Relaxed structures from a DFT study of interstitial O near the interface of amorphous Al2O3 on amorphous InGaZn4O7

They can include metastable forms and reference structures, such as a clean host or a free molecule. Learned potentials proposed many of the starting structures, and made any amorphous part.

A periodic cell (Al52Ga11In11O156Zn44), relaxed in r2SCAN:
274
Lattice="11 0 0 0 11 0 0 0 25.5228" pbc="T T T"
Al 3.648 1.382 0.036
Zn 3.644 4.394 0.043
Zn 0.603 1.355 0.243
O 5.591 3.887 0.17
O 8.614 7.761 0.186
Zn 2.314 6.951 0.347
Al 10.733 4.591 0.368
Zn 10.575 7.894 0.443
Zn 5.128 8.642 0.396
Ga 6.673 0.508 0.523
In 7.639 5.826 0.646
O 7.044 9.74 0.604
O 3.249 8.857 0.799
Zn 8.656 2.308 1.426
O 3.045 5.602 1.44
O 6.061 7.201 1.438
O 3.979 1.89 1.702
O 10.454 1.56 1.854
O 6.909 1.374 2.133
O 7.812 3.997 2.053
O 0.906 7.599 2.093
In 7.783 8.453 2.135
O 10.889 4.488 2.158
In 5.746 3.205 2.273
Zn 4.51 6.525 2.384
Zn 1.406 5.708 2.579
O 8.751 6.607 2.573
Zn 2.391 8.895 2.626
Zn 10.746 10.893 2.809
Ga 3.08 0.957 3.044
O 9.569 9.364 2.977
O 1.702 10.681 3.034
Zn 0.362 2.786 3.178
O 4.907 4.879 3.326
Zn 10.511 7.671 3.52
In 8.975 4.822 3.647
O 3.825 7.906 3.625
O 6.979 9.582 3.668
O 2.188 2.43 3.808
O 4.432 10.988 3.818
Zn 6.343 0.621 3.855
O 5.516 2.514 4.386
Zn 5.287 8.958 4.447
O 1.981 5.46 4.45
Ga 8.675 10.012 4.621
O 10.223 3.367 4.715
In 3.46 3.842 4.656
O 10.308 0.166 4.804
Zn 5.76 5.76 4.84
O 0.955 8.376 4.841
O 9.981 6.309 5.054
Zn 2.636 7.297 5.075
Zn 1.052 10.322 5.209
O 7.586 5.019 5.275
O 7.691 0.434 5.37
O 6.375 7.39 5.579
Zn 4.324 0.539 5.691
In 0.406 4.824 5.753
O 8.941 8.642 5.83
Zn 9.452 1.578 5.917
Ga 8.149 6.859 5.925
O 4.665 4.665 6.095
O 2.47 0.252 6.173
In 6.473 3.245 6.178
O 5.065 9.761 6.21
In 10.787 7.948 6.591
O 1.854 3.576 6.661
O 3.282 7.72 6.835
Zn 6.658 10.791 6.913
O 5.42 1.46 7.047
Zn 1.535 1.648 7.014
O 8.219 2.477 7.14
Zn 5.377 8.151 7.25
O 0.595 6.163 7.435
O 0.806 9.507 7.447
Zn 2.861 9.602 7.387
O 10.724 1.486 7.592
O 8.738 6.863 7.747
Zn 4.684 5.108 7.979
O 6.254 4.031 8.211
Zn 2.37 6.789 8.224
O 6.762 9.592 8.423
Zn 9.71 2.866 8.541
Ga 1.982 3.827 8.521
O 5.589 6.749 8.539
Zn 4.239 1.182 8.567
Zn 0.055 10.835 8.62
Zn 6.989 2.331 8.774
Zn 7.298 5.617 8.85
O 2.567 2.11 8.893
Zn 10.237 5.717 8.921
O 3.859 10.295 8.924
O 3.121 5.114 9.131
In 8.356 8.487 9.159
O 8.79 4.463 9.349
O 0.396 4.003 9.403
O 9.52 10.132 9.677
O 5.682 1.388 9.931
O 2.358 7.716 9.855
O 8.553 2.029 10.058
Zn 5.684 10.213 10.058
O 10.412 7.133 10.239
O 1.156 10.964 10.247
O 7.512 7.062 10.424
Zn 5.508 7.272 10.394
In 2.833 9.602 10.679
Ga 8.546 0.357 10.801
In 2.121 1.696 10.976
Ga 1.059 7.248 11.035
Ga 8.401 3.668 11.093
Zn 3.444 5.107 11.212
O 4.749 8.833 11.25
O 6.579 3.897 11.341
O 7.167 10.335 11.323
Ga 5.38 2.471 11.375
Zn 0.384 4.397 11.358
Zn 10.779 9.987 11.396
O 3.678 3.185 11.523
Zn 8.959 6.915 11.73
O 3.451 0.307 11.814
O 9.583 4.922 11.846
O 4.916 6.129 11.937
O 1.676 5.759 12.039
O 1.163 8.795 12.023
O 9.748 0.404 12.18
O 0.687 2.66 12.151
O 9.352 8.617 12.639
Zn 6.444 5.296 12.763
O 8.413 2.626 12.859
Zn 4.707 7.825 12.973
Zn 7.698 9.558 13.002
O 5.591 1.616 13.114
Ga 10.144 1.973 13.115
Al 4.078 0.528 13.415
O 7.975 6.207 13.614
Zn 10.969 8.525 13.652
Zn 9.638 5.247 13.799
O 2.985 7.501 13.867
Al 1.965 6.054 14.021
Ga 7.059 2.42 14.078
Zn 1.52 2.689 14.137
Zn 4.255 3.256 14.053
O 6.304 8.296 14.108
O 2.668 4.412 14.246
O 0.182 6.631 14.227
O 3.143 1.654 14.292
O 6.126 4.066 14.324
O 4.189 9.973 14.323
O 0.174 1.222 14.387
O 10.465 3.678 14.409
O 7.166 10.613 14.585
O 1.195 9.56 14.775
Al 2.826 8.894 14.92
Al 7.558 7.302 14.96
Al 5.744 9.748 15.243
Al 0.335 10.933 15.473
O 7.727 1.869 15.72
O 9.033 7.808 15.843
Al 8.098 0.166 15.941
O 9.682 10.404 15.933
Al 5.844 4.77 16.047
O 4.31 5.701 16.017
O 1.78 5.997 16
Al 10.662 3.724 16.137
Al 0.139 6.687 16.062
O 4.519 3.247 16.155
Al 2.906 4.44 16.168
O 6.831 6.357 16.243
O 1.42 3.237 16.285
O 5.262 0.172 16.564
O 10.036 5.385 16.567
O 3.162 8.424 16.574
O 6.338 8.909 16.692
O 0.966 0.408 16.959
O 7.33 4.137 16.963
Al 9.716 8.958 16.97
Al 4.777 1.802 17.13
O 0.313 8.176 17.079
O 9.729 2.785 17.247
Al 1.586 1.894 17.438
Al 3.498 6.497 17.429
Al 7.852 2.491 17.472
Al 8.439 5.414 17.482
O 7.707 0.03 17.697
Al 6.398 7.483 17.798
Al 1.913 8.682 17.823
O 3.228 1.571 17.993
O 3.029 4.73 17.956
Al 6.039 10.265 17.967
O 6.12 2.34 18.197
O 5.04 6.523 18.436
O 7.769 6.655 18.567
O 2.442 7.244 18.648
O 9.466 9.457 18.663
O 0.708 2.743 18.785
O 2.202 10.063 18.847
O 9.126 4.626 19.036
O 8.576 1.906 19.142
Al 9.923 3.06 19.145
O 5.936 8.835 19.063
Al 8.884 0.14 19.241
O 5.089 0.159 19.34
Al 3.327 0.351 19.285
Al 2.783 4.342 19.631
Al 5.903 3.093 19.772
O 1.634 2.866 19.916
O 4.161 3.212 20.135
O 6.57 4.718 20.09
O 1.234 5.342 20.109
Al 5.303 5.95 20.091
Al 10.004 8.555 20.075
O 10.667 0.274 20.246
Al 8.232 5.667 20.156
O 0.73 8.44 20.176
Al 2.009 7.022 20.36
O 9.329 7.05 20.46
Al 1.193 10.166 20.456
Al 5.051 8.658 20.588
O 7.754 10.754 20.579
O 3.686 5.63 20.669
O 2.499 0.374 20.834
Al 6.116 0.344 20.876
O 10.358 3.05 20.948
O 3.329 8.372 20.986
O 6.005 2.061 21.203
O 5.922 7.194 21.197
Al 0.741 4.137 21.282
Al 10.72 1.442 21.657
O 9.567 9.204 21.678
O 5.319 9.992 21.684
Al 4.302 2.701 21.887
O 8.509 5.541 22.043
O 2.407 3.761 22.083
O 1.921 6.68 22.161
Al 9.085 7.294 22.208
Al 8.417 10.461 22.263
O 0.958 10.125 22.398
O 9.243 1.103 22.535
Al 3.382 5.378 22.55
Al 2.372 0.372 22.61
O 4.001 1.186 22.785
O 4.831 4.138 22.845
Al 3.023 8.103 22.766
O 1.074 1.705 22.872
O 10.996 4.667 22.93
O 6.868 0.3 23.046
O 7.69 7.957 23.017
Al 6.033 7.25 23.105
O 4.277 6.879 23.178
Al 9.126 4.512 23.295
O 10.503 7.474 23.272
O 7.648 3.385 23.396
Al 10.653 9.313 23.4
Al 5.099 10.585 23.408
O 3.292 9.876 23.504
Al 7.923 1.656 23.562
Al 0.894 6.34 23.638
Al 1.652 3.342 23.773
O 9.01 9.947 23.932
Al 6.152 4.241 24.013
O 2.363 5.138 24.113
O 5.806 8.883 24.118
O 6.589 5.915 24.236
O 1.988 7.889 24.242
Al 7.742 8.9 24.583
O 3.04 2.766 24.753
Al 2.16 9.581 25.027
O 5.074 0.427 25.106
O 9.157 4.743 25.087
O 0.337 9.537 25.114
O 0.453 3.17 25.155
O 8.044 1.486 25.291
O 0.402 6.143 25.418
O 2.205 0.344 25.49

A periodic cell (Al52Ga11In11O156Zn44), relaxed in r2SCAN:
274
Lattice="11 0 0 0 11 0 0 0 25.5228" pbc="T T T"
Al 3.621 1.382 0.041
Zn 3.572 4.409 0.039
Zn 0.563 1.362 0.198
O 5.519 3.883 0.172
O 8.572 7.762 0.195
Al 10.69 4.598 0.362
Zn 2.252 6.988 0.399
Zn 5.096 8.652 0.402
Ga 6.648 0.511 0.534
Zn 10.527 7.9 0.454
O 7.01 9.742 0.607
In 7.576 5.825 0.665
O 3.218 8.868 0.813
Zn 8.629 2.312 1.442
O 3.003 5.607 1.441
O 6.022 7.204 1.443
O 3.949 1.886 1.707
O 10.434 1.561 1.837
O 6.881 1.376 2.142
O 7.767 3.995 2.063
O 0.888 7.597 2.1
In 7.755 8.454 2.139
O 10.857 4.479 2.152
In 5.704 3.2 2.276
Zn 4.474 6.518 2.388
Zn 1.37 5.694 2.589
O 8.714 6.605 2.582
Zn 2.371 8.899 2.647
Zn 10.727 10.895 2.795
O 9.551 9.363 2.965
O 1.678 10.681 3.041
Ga 3.057 0.953 3.053
Zn 0.343 2.775 3.17
O 4.875 4.875 3.33
Zn 10.487 7.671 3.526
In 8.953 4.815 3.645
O 3.807 7.904 3.627
O 6.962 9.586 3.669
O 2.165 2.427 3.814
O 4.411 10.981 3.819
Zn 6.321 0.62 3.862
O 5.488 2.51 4.392
Zn 5.274 8.95 4.446
O 1.963 5.452 4.452
Ga 8.662 10.014 4.615
O 10.205 3.357 4.71
In 3.44 3.831 4.676
O 10.295 0.163 4.795
Zn 5.746 5.747 4.84
O 0.935 8.368 4.841
O 9.966 6.296 5.048
Zn 2.616 7.289 5.072
Zn 1.033 10.315 5.208
O 7.572 5.006 5.278
O 7.682 0.439 5.365
O 6.366 7.381 5.566
Zn 4.314 0.527 5.697
In 0.39 4.809 5.75
O 8.933 8.635 5.813
Zn 9.446 1.575 5.913
Ga 8.139 6.853 5.913
O 4.659 4.656 6.102
O 2.461 0.233 6.171
In 6.465 3.233 6.183
O 5.075 9.758 6.207
In 10.771 7.935 6.595
O 1.854 3.567 6.651
O 3.283 7.72 6.821
Zn 6.66 10.791 6.915
O 5.416 1.454 7.042
Zn 1.542 1.638 7.011
O 8.219 2.468 7.147
Zn 5.372 8.147 7.242
O 0.599 6.149 7.422
O 0.795 9.493 7.446
Zn 2.849 9.592 7.395
O 10.727 1.478 7.583
O 8.75 6.861 7.731
Zn 4.694 5.103 7.984
O 6.262 4.025 8.217
Zn 2.379 6.768 8.2
O 6.772 9.595 8.425
Zn 9.724 2.855 8.543
Ga 1.994 3.815 8.514
O 5.602 6.747 8.527
Zn 4.255 1.174 8.573
Zn 0.064 10.833 8.616
Zn 7.011 2.333 8.787
Zn 7.311 5.609 8.846
O 2.577 2.098 8.877
Zn 10.251 5.697 8.911
O 3.868 10.288 8.918
O 3.128 5.103 9.125
In 8.363 8.48 9.147
O 8.802 4.452 9.347
O 0.409 3.988 9.399
O 9.526 10.126 9.668
O 2.398 7.701 9.825
O 5.704 1.385 9.931
O 8.581 2.024 10.076
Zn 5.7 10.21 10.063
O 10.438 7.113 10.217
O 1.173 10.96 10.237
O 7.528 7.048 10.406
Zn 5.52 7.263 10.383
In 2.851 9.589 10.676
Ga 8.563 0.345 10.804
In 2.15 1.685 10.967
Ga 1.095 7.218 10.995
Ga 8.432 3.662 11.102
Zn 3.475 5.095 11.213
O 4.77 8.823 11.241
O 7.174 10.347 11.338
Ga 5.41 2.463 11.384
O 6.614 3.882 11.358
Zn 0.41 4.385 11.358
Zn 10.794 9.962 11.366
O 3.705 3.173 11.495
Zn 8.977 6.893 11.708
O 3.483 0.301 11.805
O 9.611 4.918 11.847
O 4.953 6.117 11.931
O 1.706 5.743 12.026
O 1.184 8.769 11.967
O 0.707 2.642 12.139
O 9.772 0.377 12.182
O 9.357 8.609 12.581
Zn 6.476 5.291 12.773
O 8.473 2.643 12.902
Zn 4.753 7.819 12.97
Zn 7.72 9.56 13.009
O 5.632 1.622 13.128
Ga 10.182 1.942 13.099
Al 4.109 0.539 13.407
O 8.012 6.207 13.618
Zn 10.967 8.466 13.578
Zn 9.666 5.236 13.808
O 3.027 7.493 13.848
Al 2.005 6.048 14.024
Ga 7.106 2.421 14.112
Zn 1.545 2.721 14.132
Zn 4.304 3.261 14.083
O 6.344 8.318 14.094
O 0.222 6.627 14.228
O 3.167 1.673 14.269
O 6.176 4.07 14.339
O 2.718 4.415 14.257
O 4.225 9.987 14.309
O 0.182 1.252 14.419
O 10.604 3.746 14.434
O 1.2 9.512 14.63
O 7.226 10.62 14.609
Al 2.846 8.908 14.87
Al 7.584 7.314 14.958
Al 5.778 9.766 15.248
Al 0.381 10.868 15.376
O 7.764 1.886 15.77
O 9.045 7.867 15.823
Al 8.131 0.183 15.983
O 4.348 5.724 16.006
O 1.818 5.995 16.001
O 9.745 10.466 15.995
Al 5.894 4.808 16.055
Al 0.199 6.726 16.06
O 4.575 3.264 16.171
Al 10.789 3.788 16.164
Al 2.972 4.445 16.194
O 6.833 6.395 16.232
O 1.509 3.192 16.331
O 5.322 0.183 16.549
O 3.18 8.459 16.532
O 10.115 5.439 16.618
O 1.322 0.169 16.74
O 6.322 8.909 16.702
O 7.38 4.174 16.983
O 0.35 8.23 17.042
Al 9.74 8.98 16.975
Al 4.855 1.803 17.117
O 9.802 2.88 17.233
Al 1.696 1.717 17.317
Al 3.515 6.565 17.403
Al 7.937 2.547 17.515
Al 8.551 5.369 17.553
O 7.725 10.993 17.725
Al 6.443 7.48 17.794
Al 1.943 8.793 17.77
O 3.318 1.564 17.971
O 3.113 4.818 17.959
Al 6.058 10.257 17.978
O 6.167 2.349 18.219
O 5.043 6.596 18.437
O 7.799 6.617 18.575
O 2.445 7.333 18.621
O 9.485 9.437 18.678
O 0.785 1.963 18.841
O 2.202 10.099 18.908
O 1.053 3.433 19.016
O 8.726 1.888 19.095
Al 10.139 3.023 19.102
O 9.161 4.565 19.108
O 6.009 8.847 19.095
Al 8.904 0.13 19.26
Al 3.32 0.405 19.319
O 5.079 0.146 19.353
Al 2.669 4.376 19.575
Al 5.773 3.117 19.742
O 3.975 3.138 20.114
O 6.486 4.713 20.069
O 1.194 5.436 20.112
Al 5.257 5.981 20.078
Al 10 8.54 20.097
Al 8.213 5.638 20.167
O 0.722 8.46 20.219
O 10.611 0.197 20.34
Al 2.011 7.099 20.34
O 9.355 7.011 20.481
Al 1.173 10.186 20.481
Al 5.06 8.679 20.585
O 7.746 10.805 20.591
O 3.646 5.612 20.651
Al 6.103 0.362 20.88
O 2.442 0.464 20.86
O 10.509 3.018 20.948
O 3.331 8.384 21
O 5.916 2.085 21.171
O 5.888 7.197 21.208
Al 0.586 4.359 21.352
Al 10.73 1.431 21.698
O 9.502 9.181 21.69
O 5.306 10.009 21.693
Al 4.258 2.659 21.869
O 2.216 3.788 22.013
O 8.396 5.559 22.042
O 1.882 6.7 22.16
Al 9.043 7.311 22.212
Al 8.406 10.498 22.264
O 0.946 10.108 22.426
Al 3.307 5.376 22.517
Al 2.35 0.356 22.646
O 9.229 1.141 22.563
O 3.972 1.18 22.812
O 4.727 4.109 22.83
Al 3.001 8.1 22.78
O 10.835 4.8 22.94
O 6.842 0.335 23.038
O 1.058 1.66 22.956
O 7.651 7.937 23.049
Al 5.993 7.237 23.108
O 4.236 6.854 23.18
Al 8.997 4.577 23.337
O 10.456 7.499 23.299
O 7.569 3.395 23.411
Al 10.619 9.32 23.419
Al 5.081 10.586 23.417
O 3.273 9.868 23.517
Al 7.898 1.676 23.583
Al 0.849 6.371 23.659
Al 1.627 3.311 23.76
O 8.972 9.962 23.936
Al 6.054 4.23 24.012
O 2.291 5.112 24.08
O 5.768 8.885 24.12
O 6.535 5.893 24.236
O 1.962 7.885 24.26
Al 7.708 8.901 24.586
O 3.005 2.765 24.758
Al 2.129 9.584 25.039
O 5.051 0.43 25.114
O 0.396 3.186 25.117
O 9.093 4.755 25.122
O 0.304 9.541 25.133
O 8.019 1.493 25.306
O 0.362 6.153 25.434
O 2.178 0.346 25.492

A periodic cell (Al52Ga11In11O156Zn44, charge -2), relaxed in r2SCAN:
274
Lattice="11 0 0 0 11 0 0 0 25.5228" pbc="T T T"
Al 3.598 1.343 0.028
Zn 3.529 4.392 0.042
Zn 0.532 1.318 0.169
O 5.484 3.879 0.182
O 8.527 7.745 0.176
Al 10.654 4.573 0.353
Zn 2.202 6.981 0.399
Zn 10.48 7.902 0.417
Zn 5.054 8.62 0.386
Ga 6.608 0.479 0.527
O 6.956 9.707 0.587
In 7.529 5.803 0.686
O 3.17 8.839 0.773
Zn 8.601 2.26 1.431
O 2.959 5.594 1.434
O 5.971 7.189 1.433
O 3.939 1.832 1.693
O 10.416 1.53 1.815
O 6.855 1.329 2.134
O 7.753 3.939 2.066
O 10.833 4.452 2.144
O 0.862 7.587 2.114
In 7.735 8.435 2.12
In 5.69 3.167 2.275
Zn 4.432 6.495 2.389
Zn 1.333 5.682 2.598
O 8.613 6.556 2.551
Zn 2.356 8.896 2.631
Zn 10.748 10.863 2.792
O 9.541 9.346 2.925
O 1.682 10.677 2.959
Ga 3.052 0.931 3.07
Zn 0.329 2.739 3.156
O 4.836 4.845 3.306
In 8.954 4.785 3.628
Zn 10.491 7.695 3.57
O 3.791 7.907 3.609
O 6.951 9.594 3.63
O 2.158 2.419 3.792
Zn 6.286 0.621 3.897
O 4.387 10.973 3.871
O 5.522 2.508 4.366
O 1.958 5.445 4.45
Zn 5.299 8.897 4.444
Ga 8.636 10.019 4.577
O 10.214 3.324 4.704
In 3.417 3.805 4.699
O 10.279 0.156 4.764
Zn 5.755 5.688 4.796
O 0.906 8.368 4.889
O 9.97 6.253 4.992
Zn 2.59 7.304 5.058
O 7.578 4.974 5.262
O 7.691 0.44 5.366
Zn 0.931 10.299 5.37
O 6.342 7.332 5.521
O 8.928 8.59 5.697
Zn 4.289 0.396 5.786
In 0.393 4.775 5.752
Zn 9.477 1.559 5.927
Ga 8.117 6.832 5.874
O 4.679 4.624 6.078
O 2.436 0.179 6.227
In 6.478 3.186 6.18
O 5.234 9.73 6.189
O 1.891 3.543 6.646
In 10.704 7.907 6.637
O 3.288 7.758 6.786
O 5.412 1.437 7.026
Zn 6.721 10.804 6.978
Zn 1.603 1.619 7.11
O 8.261 2.466 7.148
Zn 5.355 8.159 7.257
O 0.594 6.138 7.387
O 0.641 9.569 7.416
Zn 2.688 9.522 7.535
O 10.76 1.458 7.593
O 8.77 6.9 7.679
Zn 4.75 5.106 7.944
Zn 2.405 6.72 8.135
O 6.315 4.045 8.181
Ga 2.029 3.806 8.536
O 5.629 6.761 8.52
O 6.876 9.643 8.51
Zn 4.295 1.186 8.621
Zn 9.797 2.862 8.567
Zn 7.123 2.393 8.803
Zn 7.343 5.641 8.849
O 3.905 10.285 8.848
Zn 0.095 10.886 8.755
Zn 10.256 5.707 8.915
O 2.615 2.113 8.959
O 3.17 5.14 9.029
In 8.479 8.502 9.225
O 0.388 3.999 9.301
O 8.808 4.473 9.348
O 2.147 7.999 9.496
O 9.58 10.184 9.791
O 5.814 1.442 9.893
O 8.668 2.066 10.119
O 10.324 7.248 10.1
Zn 5.74 10.236 10.138
O 1.218 0.059 10.374
O 7.558 7.07 10.427
Zn 5.592 7.239 10.405
In 2.876 9.632 10.629
Ga 1.033 7.343 10.812
Ga 8.596 0.4 10.884
Ga 8.479 3.715 11.14
In 2.256 1.736 11.207
Zn 3.519 5.188 11.171
O 4.748 8.769 11.189
Ga 5.49 2.521 11.335
O 6.656 3.962 11.332
Zn 0.398 4.425 11.319
O 3.815 3.285 11.445
O 7.191 10.42 11.434
O 3.835 0.308 11.531
O 1.723 5.781 11.482
Zn 10.861 10.037 11.565
Zn 8.977 6.95 11.786
O 9.623 4.997 11.864
O 1.273 8.771 11.944
O 4.999 6.137 11.99
O 0.615 2.695 12.118
O 9.747 0.4 12.32
O 9.475 8.633 12.675
Zn 6.52 5.272 12.828
O 8.408 2.633 12.88
Zn 4.801 7.869 12.975
O 5.625 1.725 13.13
Zn 7.884 9.686 13.103
Al 4.185 0.573 13.219
Ga 10.142 2.024 13.193
O 2.925 1.711 13.521
O 8.01 6.238 13.65
Zn 0.124 8.421 13.725
Zn 4.234 3.276 13.902
Zn 9.833 5.454 13.871
O 0.431 6.556 13.984
O 3.126 7.567 13.98
O 6.369 8.458 14.061
Ga 7.122 2.396 14.17
Zn 1.466 2.782 14.153
O 4.28 10.139 14.245
O 2.693 4.492 14.272
O 10.45 3.732 14.402
O 6.197 4.046 14.433
Al 2.094 6.176 14.374
O 0.118 1.325 14.544
O 1.308 9.767 14.56
O 7.241 10.767 14.643
Al 7.559 7.412 14.934
Al 2.906 9.089 14.858
Al 5.799 9.86 15.264
Al 0.369 10.94 15.519
O 7.848 1.944 15.826
O 8.977 7.859 15.803
O 4.163 2.784 15.854
Al 6.189 4.929 16.042
O 9.742 10.382 16
Al 8.194 0.204 16.058
Al 10.756 3.725 16.111
O 6.606 6.608 16.142
Al 3.044 4.173 16.181
O 4.465 5.332 16.201
O 2.043 6.076 16.196
O 1.475 3.188 16.276
O 3.373 8.781 16.506
O 5.308 0.182 16.576
O 10.466 5.357 16.681
O 6.402 9.002 16.712
O 0.622 8.478 16.781
O 7.711 4.416 16.915
O 1.11 0.396 16.985
Al 9.851 8.807 16.982
Al 4.758 1.755 17.094
Al 0.612 6.674 17.194
O 9.917 2.812 17.306
Al 8.023 2.721 17.498
Al 3.478 6.238 17.458
Al 1.591 1.925 17.567
Al 8.941 5.703 17.706
Al 2.098 8.915 17.66
O 7.713 0.079 17.779
Al 6.339 7.519 17.765
O 6.09 2.584 18.036
O 3.039 4.553 18.021
Al 6.088 10.297 17.986
O 3.267 1.546 18.053
O 10.124 7.171 18.156
O 2.163 7.182 18.414
O 4.88 6.657 18.478
O 7.583 6.551 18.587
O 9.58 9.575 18.634
O 1.065 2.864 18.989
O 2.294 10.015 18.969
O 8.701 1.978 19.133
O 5.915 8.87 19.072
Al 8.938 0.175 19.24
Al 10.169 3.086 19.155
O 9.21 4.642 19.19
O 5.141 0.249 19.352
Al 3.353 0.377 19.365
Al 2.466 4.073 19.605
Al 5.711 3.074 19.683
Al 10.028 8.21 19.664
O 1.078 5.315 20.019
O 6.374 4.672 20.078
Al 5.145 5.934 20.072
O 3.934 3.032 20.186
Al 8.056 5.625 20.184
O 0.691 8.373 20.21
O 10.68 0.339 20.297
Al 1.959 6.99 20.287
O 9.097 7.062 20.502
Al 1.094 10.132 20.469
O 3.518 5.547 20.607
Al 5.016 8.627 20.558
O 7.779 10.799 20.574
Al 6.147 0.334 20.906
O 2.41 0.43 20.856
O 3.288 8.269 20.931
O 10.478 3.079 20.994
O 5.977 2.079 21.141
O 5.825 7.145 21.187
Al 0.476 4.454 21.424
O 5.258 9.975 21.645
Al 10.729 1.478 21.695
O 9.56 9.186 21.699
Al 4.369 2.581 21.881
O 2.085 3.821 21.999
O 8.305 5.557 22.059
O 1.784 6.626 22.122
Al 9.001 7.398 22.186
Al 8.447 10.47 22.222
O 0.951 10.063 22.406
Al 3.231 5.321 22.485
Al 2.33 0.32 22.622
O 9.229 1.14 22.56
Al 2.935 8.047 22.724
O 3.978 1.128 22.797
O 4.681 4.066 22.831
O 6.809 0.315 22.969
O 1.056 1.634 22.959
O 10.735 4.847 22.993
O 7.584 7.949 23.029
O 4.175 6.806 23.134
Al 5.943 7.207 23.084
O 10.394 7.48 23.326
Al 10.572 9.302 23.348
O 7.513 3.372 23.43
Al 8.907 4.606 23.357
Al 5.048 10.534 23.386
O 3.248 9.813 23.471
Al 7.87 1.647 23.558
Al 0.784 6.358 23.672
Al 1.614 3.275 23.755
O 8.927 9.963 23.939
Al 6.008 4.216 24.021
O 2.247 5.079 24.08
O 5.705 8.856 24.099
O 6.484 5.881 24.235
O 1.921 7.84 24.222
Al 7.668 8.89 24.565
O 2.997 2.739 24.749
Al 2.091 9.55 24.986
O 5.025 0.395 25.086
O 0.373 3.162 25.106
O 9.042 4.733 25.144
O 0.273 9.522 25.089
O 7.974 1.456 25.285
O 2.155 0.317 25.419
O 0.325 6.139 25.452
